Relaxed structures: Pnnm OsP2(010) on Cmcm MgTi2O5(001)

4 cells of OsP2(010) on 3 of MgTi2O5(001), with [102] along [310]; the film is strained by −4.5% and −4.6% in the plane and +1.3% along its normal. The learned potential PET-MAD placed the film on the substrate, for up to three pairs of terminations. DFT then relaxed up to 6 Å on each side of the interface, with the rest of the substrate held and the rest of the film rigid, and the same atoms of each slab alone.

The interface (12 Mg, 60 O, 32 Os, 64 P and 24 Ti atoms), relaxed in r2SCAN+rVV10:
192
Lattice="5.5974 4.8526 0 -5.5974 4.8526 0 0 0 56" pbc="T T F"
O -1.867 4.427 6.614
O 1.865 4.427 6.614
O -0.001 9.279 6.614
O -1.866 1.772 7.093
O 1.866 1.772 7.093
O 0 6.624 7.093
Ti -0.002 1.22 7.263
Ti -1.868 6.073 7.263
Ti 1.864 6.073 7.263
Ti -1.867 3.481 8.276
Ti 1.864 3.481 8.276
Ti -0.001 8.333 8.276
O 0 3.031 8.354
O -1.866 7.883 8.354
O 1.866 7.883 8.354
O -0.001 0.427 8.902
O -1.867 5.279 8.902
O 1.865 5.279 8.902
O -1.866 2.743 10.208
O 1.866 2.743 10.208
O 0 7.596 10.208
Mg 0 1.929 10.26
Mg -1.866 6.781 10.26
Mg 1.865 6.782 10.26
O 0 0.456 11.584
O -1.866 5.309 11.584
O 1.866 5.309 11.584
Ti -1.866 3.56 12.05
Ti 1.866 3.56 12.05
Ti 0 8.412 12.05
O 0 3.044 12.094
O -1.866 7.897 12.094
O 1.866 7.897 12.094
O -1.866 1.808 13.339
O 1.866 1.808 13.339
O 0 6.661 13.339
Ti 0 1.293 13.383
Ti -1.866 6.145 13.383
Ti 1.866 6.145 13.383
O -1.866 4.396 13.849
O 1.866 4.396 13.849
O 0 9.249 13.849
O 0 2.116 15.209
Mg -1.866 2.945 15.209
Mg 1.866 2.945 15.209
O -1.866 6.968 15.209
O 1.866 6.968 15.209
Mg 0 7.798 15.209
O -1.866 4.396 16.569
O 1.866 4.396 16.569
O 0 9.249 16.569
Ti 0 1.293 17.034
Ti -1.866 6.145 17.034
Ti 1.866 6.145 17.034
O -1.866 1.808 17.078
O 1.866 1.808 17.078
O 0 6.661 17.078
O 0 3.044 18.323
O -1.866 7.897 18.323
O 1.866 7.897 18.323
Ti -1.866 3.56 18.367
Ti 1.866 3.56 18.367
Ti 0 8.412 18.367
O 0 0.456 18.833
O -1.866 5.309 18.833
O 1.866 5.309 18.833
Mg -0.001 1.901 20.204
O -1.866 2.741 20.191
O 1.865 2.74 20.19
Mg -1.866 6.756 20.202
Mg 1.867 6.754 20.203
O 0.001 7.593 20.191
O -0.006 0.447 21.557
O -1.865 5.298 21.554
O 1.872 5.3 21.556
Ti -1.866 3.569 21.999
Ti 1.863 3.57 21.996
Ti 0.002 8.422 21.997
O -0.004 3.041 22.075
O -1.866 7.903 22.075
O 1.87 7.893 22.074
O -1.865 1.789 23.336
O 1.871 1.786 23.281
O -0.006 6.639 23.284
Ti 0.007 1.287 23.4
Ti -1.866 6.142 23.388
Ti 1.86 6.14 23.399
O -1.867 4.393 23.819
O 1.844 4.386 23.821
O 0.024 9.238 23.823
Mg 1.896 2.867 25.038
Mg -0.033 7.721 25.039
Mg -1.863 2.92 25.059
O 0.046 2.074 25.198
O -1.869 6.929 25.201
O 1.823 6.927 25.196
P -3.27 4.668 26.846
P 2.299 4.625 26.913
P 5.102 4.627 26.91
P -0.525 4.665 26.851
Os -1.896 6.37 27.747
Os 0.868 1.481 27.752
Os 0.935 6.33 27.756
Os 3.697 6.294 27.82
P -3.286 3.201 28.47
P -0.51 3.199 28.472
P 2.288 3.182 28.498
P -0.484 8.036 28.497
P -4.685 5.635 29.876
P -1.897 5.644 29.862
P 0.891 5.635 29.879
P 3.701 5.634 29.927
Os -3.295 3.975 30.69
Os -0.499 3.974 30.691
Os 2.296 3.965 30.698
Os -0.493 8.818 30.698
P -1.897 2.313 31.478
P 0.894 2.296 31.46
P -1.897 7.144 31.459
P 0.909 7.149 31.462
P -3.296 4.72 32.91
P -0.497 4.72 32.91
P 2.301 4.72 32.91
P 5.1 4.72 32.91
Os 0.901 1.538 33.685
Os -1.897 6.39 33.685
Os 0.902 6.39 33.685
Os 3.7 6.39 33.685
P -3.296 3.207 34.467
P -0.497 3.207 34.467
P 2.302 3.208 34.467
P -0.497 8.06 34.467
P 0.903 0.783 35.893
P -1.896 5.635 35.893
P 0.903 5.635 35.893
P 3.702 5.635 35.893
Os -3.296 3.963 36.671
Os -0.497 3.963 36.671
Os 2.302 3.963 36.671
Os -0.497 8.816 36.671
P -1.896 2.295 37.45
P 0.903 2.295 37.45
P -1.896 7.147 37.45
P 0.903 7.147 37.45
P -3.296 4.72 38.878
P -0.497 4.72 38.878
P 2.301 4.72 38.878
P 5.1 4.72 38.878
Os 0.901 1.538 39.654
Os -1.897 6.39 39.654
Os 0.902 6.39 39.654
Os 3.7 6.39 39.654
P -3.296 3.207 40.436
P -0.497 3.207 40.436
P 2.302 3.208 40.436
P -0.497 8.06 40.436
P 0.903 0.783 41.862
P -1.896 5.635 41.862
P 0.903 5.635 41.862
P 3.702 5.635 41.862
Os -3.296 3.963 42.64
Os -0.497 3.963 42.64
Os 2.302 3.963 42.64
Os -0.497 8.816 42.64
P -1.896 2.295 43.419
P 0.903 2.295 43.419
P -1.896 7.147 43.419
P 0.903 7.147 43.419
P -3.295 4.729 44.85
P -0.497 4.729 44.85
P 2.302 4.729 44.85
P 5.101 4.729 44.85
Os 0.902 1.533 45.614
Os -1.897 6.385 45.614
Os 0.902 6.386 45.614
Os 3.7 6.386 45.614
P -3.295 3.203 46.401
P -0.496 3.203 46.401
P 2.302 3.203 46.401
P -0.496 8.056 46.401
P -4.695 5.621 47.86
P -1.897 5.621 47.86
P 0.902 5.621 47.86
P 3.701 5.621 47.86
Os -3.298 3.911 48.484
Os -0.5 3.911 48.484
Os 2.299 3.912 48.484
Os -0.5 8.764 48.484
P -1.896 2.26 49.508
P 0.903 2.26 49.508
P -1.896 7.113 49.508
P 0.903 7.113 49.508

The strained slab of Pnnm OsP2(010) alone (32 Os and 64 P atoms), relaxed in r2SCAN+rVV10:
96
Lattice="5.5974 4.8526 0 -5.5974 4.8526 0 0 0 35.84" pbc="T T F"
P -3.295 4.655 6.541
P -0.497 4.655 6.541
P 2.302 4.655 6.541
P 5.101 4.655 6.541
Os 0.903 1.461 7.566
Os -1.896 6.314 7.566
Os 0.903 6.314 7.566
Os 3.701 6.314 7.566
P -3.295 3.196 8.199
P -0.497 3.197 8.199
P 2.302 3.196 8.199
P -0.497 8.049 8.199
P -4.695 5.625 9.655
P -1.896 5.625 9.654
P 0.903 5.625 9.654
P 3.701 5.625 9.654
Os -3.296 3.961 10.449
Os -0.497 3.961 10.449
Os 2.302 3.961 10.449
Os -0.497 8.814 10.449
P -1.896 2.292 11.223
P 0.902 2.292 11.223
P -1.896 7.145 11.223
P 0.902 7.145 11.223
P -3.295 4.709 12.664
P -0.496 4.709 12.664
P 2.302 4.709 12.664
P 5.101 4.709 12.664
Os 0.902 1.526 13.44
Os -1.896 6.379 13.44
Os 0.902 6.379 13.44
Os 3.701 6.379 13.44
P -3.295 3.196 14.222
P -0.496 3.196 14.222
P 2.303 3.196 14.222
P -0.496 8.049 14.222
P -4.693 5.624 15.648
P -1.895 5.624 15.648
P 0.904 5.624 15.648
P 3.703 5.624 15.648
Os -3.295 3.952 16.426
Os -0.496 3.952 16.426
Os 2.303 3.952 16.426
Os -0.496 8.805 16.426
P -1.895 2.284 17.205
P 0.904 2.284 17.205
P -1.895 7.136 17.205
P 0.904 7.136 17.205
P -3.295 4.709 18.633
P -0.496 4.709 18.633
P 2.302 4.709 18.633
P 5.101 4.709 18.633
Os 0.902 1.526 19.409
Os -1.896 6.379 19.409
Os 0.902 6.379 19.409
Os 3.701 6.379 19.409
P -3.295 3.196 20.191
P -0.496 3.196 20.191
P 2.303 3.196 20.191
P -0.496 8.049 20.191
P -4.693 5.624 21.616
P -1.895 5.624 21.616
P 0.904 5.624 21.616
P 3.703 5.624 21.616
Os -3.295 3.952 22.394
Os -0.496 3.952 22.394
Os 2.303 3.952 22.394
Os -0.496 8.805 22.394
P -1.895 2.284 23.174
P 0.904 2.284 23.174
P -1.895 7.136 23.174
P 0.904 7.136 23.174
P -3.295 4.717 24.605
P -0.496 4.717 24.605
P 2.303 4.717 24.605
P 5.102 4.717 24.605
Os 0.903 1.522 25.369
Os -1.896 6.374 25.369
Os 0.903 6.374 25.369
Os 3.701 6.374 25.369
P -3.294 3.192 26.156
P -0.496 3.192 26.156
P 2.303 3.192 26.156
P -0.496 8.045 26.156
P -4.694 5.61 27.615
P -1.896 5.61 27.615
P 0.903 5.61 27.615
P 3.702 5.61 27.615
Os -3.297 3.9 28.239
Os -0.499 3.9 28.239
Os 2.3 3.9 28.239
Os -0.499 8.753 28.239
P -1.895 2.249 29.263
P 0.904 2.249 29.263
P -1.895 7.102 29.263
P 0.904 7.102 29.263

The interface (12 Mg, 60 O, 32 Os, 64 P and 24 Ti atoms), relaxed in r2SCAN+rVV10:
192
Lattice="5.5974 4.8526 0 -5.5974 4.8526 0 0 0 56" pbc="T T F"
O -1.865 2.626 6.663
O 1.867 2.626 6.663
O 0.001 7.479 6.663
Mg 0 2.023 6.788
Mg -1.866 6.875 6.788
Mg 1.865 6.875 6.788
O -0.001 0.435 7.879
O -1.867 5.288 7.879
O 1.864 5.288 7.879
Ti -1.867 3.538 8.358
Ti 1.865 3.538 8.358
Ti -0.001 8.39 8.358
O -0.002 3.073 8.514
O -1.867 7.925 8.514
O 1.864 7.925 8.514
O -1.867 1.778 9.691
O 1.865 1.778 9.691
O -0.001 6.631 9.691
Ti 0.002 1.262 9.757
Ti -1.864 6.115 9.757
Ti 1.868 6.115 9.757
O -1.865 4.399 10.202
O 1.866 4.399 10.202
O 0 9.252 10.202
O 0 2.116 11.562
Mg -1.866 2.945 11.562
Mg 1.866 2.945 11.562
O -1.866 6.968 11.562
O 1.866 6.968 11.562
Mg 0 7.798 11.562
O -1.866 4.396 12.922
O 1.866 4.396 12.922
O 0 9.249 12.922
Ti 0 1.293 13.388
O -1.866 1.808 13.432
O 1.866 1.808 13.432
Ti -1.866 6.145 13.388
Ti 1.866 6.145 13.388
O 0 6.661 13.432
O 0 3.044 14.677
Ti -1.866 3.56 14.721
Ti 1.866 3.56 14.721
O -1.866 7.897 14.677
O 1.866 7.897 14.677
Ti 0 8.412 14.721
O 0 0.456 15.187
O -1.866 5.309 15.187
O 1.866 5.309 15.187
Mg 0 1.907 16.546
O -1.866 2.737 16.546
O 1.866 2.737 16.546
Mg -1.866 6.76 16.546
Mg 1.866 6.76 16.546
O 0 7.589 16.546
O 0 0.456 17.906
O -1.866 5.309 17.906
O 1.866 5.309 17.906
O 0 3.044 18.416
Ti -1.866 3.56 18.372
Ti 1.866 3.56 18.372
O -1.866 7.897 18.416
O 1.866 7.897 18.416
Ti 0 8.412 18.372
Ti 0 1.293 19.705
O -1.866 1.808 19.661
O 1.866 1.808 19.661
Ti -1.866 6.145 19.705
Ti 1.866 6.145 19.705
O 0 6.661 19.661
O -1.866 4.396 20.171
O 1.866 4.396 20.171
O 0 9.249 20.171
O 0.013 2.124 21.54
Mg -1.884 2.928 21.505
Mg 1.866 2.973 21.549
O 1.866 6.915 21.535
O -1.878 6.977 21.54
Mg 0.019 7.78 21.505
O -1.978 4.467 22.804
O 0.113 9.32 22.804
O 1.866 4.389 22.968
O -1.888 1.759 23.349
O 0.023 6.611 23.349
Ti -0.018 1.367 23.388
Ti 1.866 6.138 23.418
Ti -1.847 6.22 23.388
O 1.866 1.766 23.52
O -0.061 3.126 24.338
O -1.804 7.978 24.338
O 1.866 7.944 24.431
Ti -1.878 3.613 24.46
Ti 0.013 8.466 24.46
Ti 1.866 3.502 24.72
O -0.161 0.406 25.206
O -1.704 5.258 25.207
O 1.866 5.198 25.347
P -2.253 2.508 26.816
P 0.388 7.362 26.817
P 0.617 2.491 26.899
P -2.482 7.344 26.899
Os 1.866 5.721 27.603
Os -0.879 0.827 27.655
Os -0.986 5.68 27.655
Os -3.731 5.588 27.822
P -2.303 3.928 28.431
P 0.478 4.019 28.407
P 3.254 4.02 28.408
P 0.437 8.781 28.431
P -0.923 1.524 29.789
P -0.942 6.377 29.789
P 1.866 6.387 29.763
P -3.731 6.362 29.88
Os -2.325 3.171 30.625
Os 0.467 3.206 30.617
Os 3.265 3.207 30.617
Os 0.459 8.024 30.625
P -3.731 4.832 31.421
P -0.941 4.867 31.382
P 1.866 4.885 31.369
P 4.673 4.868 31.382
P -2.33 2.44 32.835
P 0.468 2.44 32.835
P -2.33 7.293 32.835
P 0.468 7.293 32.835
Os -3.73 5.622 33.61
Os -0.932 5.622 33.61
Os 1.867 5.622 33.61
Os 4.666 5.622 33.61
P -2.33 3.952 34.392
P 0.469 3.953 34.392
P 3.268 3.953 34.392
P 0.469 8.805 34.392
P -0.93 1.525 35.818
P -3.729 6.378 35.818
P -0.93 6.378 35.818
P 1.869 6.378 35.818
Os -2.33 3.197 36.596
Os 0.469 3.197 36.596
Os 3.268 3.197 36.596
Os 0.469 8.049 36.596
P -3.729 4.865 37.376
P -0.93 4.865 37.376
P 1.869 4.865 37.376
P 4.667 4.865 37.376
P -2.33 2.44 38.804
P 0.468 2.44 38.804
P -2.33 7.293 38.804
P 0.468 7.293 38.804
Os -3.73 5.622 39.579
Os -0.932 5.622 39.579
Os 1.867 5.622 39.579
Os 4.666 5.622 39.579
P -2.33 3.952 40.361
P 0.469 3.953 40.361
P 3.268 3.953 40.361
P 0.469 8.805 40.361
P -0.93 1.525 41.787
P -3.729 6.378 41.787
P -0.93 6.378 41.787
P 1.869 6.378 41.787
Os -2.33 3.197 42.565
Os 0.469 3.197 42.565
Os 3.268 3.197 42.565
Os 0.469 8.049 42.565
P -3.729 4.865 43.345
P -0.93 4.865 43.345
P 1.869 4.865 43.345
P 4.667 4.865 43.345
P -2.33 2.431 44.776
P 0.469 2.432 44.776
P -2.33 7.284 44.776
P 0.469 7.284 44.776
Os -3.73 5.627 45.54
Os -0.931 5.627 45.54
Os 1.867 5.627 45.54
Os 4.666 5.627 45.54
P -2.329 3.957 46.327
P 0.469 3.957 46.327
P 3.268 3.957 46.327
P 0.469 8.809 46.327
P -0.931 1.539 47.786
P -3.73 6.391 47.786
P -0.931 6.391 47.786
P 1.868 6.391 47.786
Os -2.333 3.248 48.41
Os 0.466 3.248 48.41
Os 3.265 3.248 48.41
Os 0.466 8.101 48.41
P -3.728 4.9 49.434
P -0.93 4.9 49.434
P 1.869 4.9 49.434
P 4.668 4.9 49.434
